Relaxed point defects in Al2CoCuPt4 (P4/mmm)

Each is one defect in a periodic cell, named by the atoms that it adds and removes. Nearby atoms may have rearranged, and its site needn't be the most stable one. Unless it was free, the lattice is the bulk crystal's, which may come from another functional.

One interstitial H atom (Al4Co2Cu2HPt8, net moment 3.9 μB), relaxed in r2SCAN with the lattice free:
17
Lattice="-3.9263 -3.9263 0 -7.8527 0 0 19.6317 0 -7.2345" pbc="T T T"
Co 9.835 -1.981 -7.215
Co 13.761 -1.981 -7.188
Al 11.798 -0.018 -7.204
Al 15.724 -0.018 -7.204
Pt 7.869 -1.982 -5.419
Pt 11.801 -1.982 -5.419
Pt 9.835 -0.016 -5.419
Pt 13.761 -0.021 -5.419
Cu 1.982 -1.982 -3.671
Cu 5.909 -1.982 -3.62
Al 3.945 -0.018 -3.639
Al 7.872 -0.018 -3.639
Pt -1.944 -3.924 -1.809
Pt -3.887 -1.982 -1.809
Pt -0.001 -1.982 -1.809
Pt -1.944 -0.039 -1.809
H 1.982 -1.982 -1.731
